Relaxed structures: GaP/Al0.5625Ga0.4375As0.3125P0.6875 on GaP(110)

Each layer is strained to the substrate's lattice, and an alloy is one quasirandom cell.

Bulk Al0.5625Ga0.4375As0.3125P0.6875, strained in its (110) plane (9 Al, 5 As, 7 Ga and 11 P atoms), relaxed in r2SCAN+rVV10:
32
Lattice="7.6863 0 0 0 10.87 0 0 0 7.8702" pbc="T T T"
Ga 3.802 0.005 0.945
As 1.926 4.099 0.977
P 5.759 4.1 0.975
Al 3.882 5.502 0.985
Al 7.646 5.495 0.981
P 1.933 9.461 0.979
As 5.76 9.464 0.979
Al 0.048 10.84 0.985
As 3.851 1.348 2.964
As 7.678 1.35 2.965
Ga 1.925 2.77 3.004
Al 5.763 2.808 2.955
P 0.001 6.788 2.966
P 3.841 6.785 2.967
Ga 5.755 8.128 3.005
Ga 1.93 8.152 2.958
P 1.926 4.103 4.927
P 5.756 4.103 4.928
Al 0.003 5.452 4.923
Ga 3.835 5.457 4.914
P 1.929 9.468 4.924
P 5.757 9.471 4.926
Ga 7.683 10.798 4.918
Ga 3.845 10.832 4.954
Al 1.965 2.732 6.837
Al 5.763 8.113 6.836
P 3.845 1.342 6.87
As 7.684 1.349 6.873
Al 5.721 2.76 6.882
P 0.005 6.785 6.872
P 3.84 6.784 6.869
Al 1.924 8.143 6.882

A superlattice of the two layers (18 Al, 10 As, 46 Ga and 54 P atoms), relaxed in r2SCAN:
128
Lattice="7.6863 0 0 0 10.87 0 0 0 31.113" pbc="T T T"
Ga 3.844 -0.001 0.948
P 1.929 4.077 0.944
P 5.757 4.077 0.935
Ga 0.001 5.428 0.94
P 1.929 9.497 0.94
P 5.756 9.496 0.95
Ga 3.842 5.442 0.951
Ga 7.685 10.837 0.994
P 0 1.356 2.886
P 3.843 1.357 2.869
Ga 1.922 2.715 2.867
Ga 5.764 2.715 2.864
P 0 6.789 2.863
P 3.844 6.79 2.877
Ga 1.925 8.146 2.869
Ga 5.762 8.147 2.873
P 1.921 4.071 4.79
P 5.766 4.07 4.791
Ga 0.001 5.431 4.789
Ga 3.843 5.428 4.794
P 1.921 9.507 4.793
P 5.766 9.507 4.793
Ga 0 10.868 4.803
Ga 3.844 10.866 4.791
P 0.001 1.355 6.723
P 3.843 1.354 6.715
Ga 1.922 2.713 6.713
Ga 5.765 2.714 6.718
P 0 6.789 6.713
P 3.844 6.788 6.716
Ga 1.922 8.148 6.717
Ga 5.765 8.147 6.712
P 1.922 4.074 8.633
P 5.765 4.073 8.644
Ga 0.001 5.433 8.639
Ga 3.843 5.433 8.64
P 1.922 9.504 8.644
P 5.765 9.506 8.632
Ga 0 10.864 8.64
Ga 3.844 10.865 8.638
P 0.001 1.356 10.558
P 3.843 1.355 10.56
Ga 1.922 2.713 10.551
Ga 5.765 2.714 10.569
P 0 6.788 10.566
P 3.844 6.788 10.566
Ga 1.922 8.148 10.572
Ga 5.765 8.148 10.553
Ga 7.685 -0.001 12.478
P 1.922 4.069 12.469
P 5.764 4.068 12.5
Ga 0.002 5.425 12.489
Ga 3.841 5.425 12.487
P 1.922 9.512 12.497
P 5.765 9.513 12.465
Ga 3.845 10.869 12.483
P 0 1.356 14.399
P 3.842 1.356 14.408
Ga 1.921 2.703 14.378
Ga 5.765 2.721 14.435
P 0.001 6.791 14.407
P 3.842 6.79 14.405
Ga 1.923 8.15 14.419
Ga 5.763 8.129 14.358
Al 0.048 0.008 16.321
Ga 3.799 0.005 16.33
As 1.92 4.101 16.367
P 5.766 4.097 16.371
Al 3.886 5.492 16.369
Al 7.643 5.499 16.376
P 1.922 9.479 16.369
As 5.768 9.485 16.364
As 7.678 1.352 18.332
Al 5.763 2.81 18.346
P 3.84 6.789 18.345
Ga 1.927 8.16 18.34
As 3.852 1.349 18.351
Ga 1.925 2.771 18.393
P 0.001 6.792 18.356
Ga 5.757 8.133 18.384
P 1.925 4.109 20.314
P 5.755 4.109 20.313
Al 0.002 5.456 20.31
Ga 3.834 5.465 20.297
P 1.929 9.471 20.307
P 5.756 9.472 20.31
Ga 3.845 10.834 20.341
Ga 7.683 10.799 20.289
As 7.683 1.353 22.247
Al 1.965 2.736 22.222
Al 5.764 8.117 22.224
P 3.845 1.348 22.253
Al 5.721 2.764 22.262
P 0.004 6.789 22.256
P 3.839 6.79 22.252
Al 1.923 8.146 22.263
Ga 3.802 0.01 24.197
As 1.926 4.1 24.235
P 5.759 4.104 24.22
Al 3.882 5.503 24.233
Al 7.646 5.497 24.231
P 1.932 9.469 24.224
As 5.76 9.47 24.237
Al 0.047 10.847 24.233
As 3.852 1.351 26.217
As 7.678 1.353 26.218
Al 5.762 2.813 26.198
P 0.001 6.793 26.211
P 3.841 6.791 26.212
Ga 1.93 8.156 26.197
Ga 1.925 2.774 26.267
Ga 5.755 8.132 26.264
P 1.925 4.112 28.193
P 5.756 4.114 28.16
Al 0.001 5.463 28.169
Ga 3.836 5.471 28.164
P 1.929 9.466 28.161
P 5.756 9.467 28.196
Ga 3.843 10.831 28.205
Ga 7.685 10.797 28.172
P 3.844 1.345 30.118
As -0.001 1.355 30.123
Al 1.968 2.749 30.112
Al 5.719 2.754 30.095
P 0.001 6.788 30.121
P 3.841 6.79 30.124
Al 1.921 8.144 30.117
Al 5.765 8.138 30.136
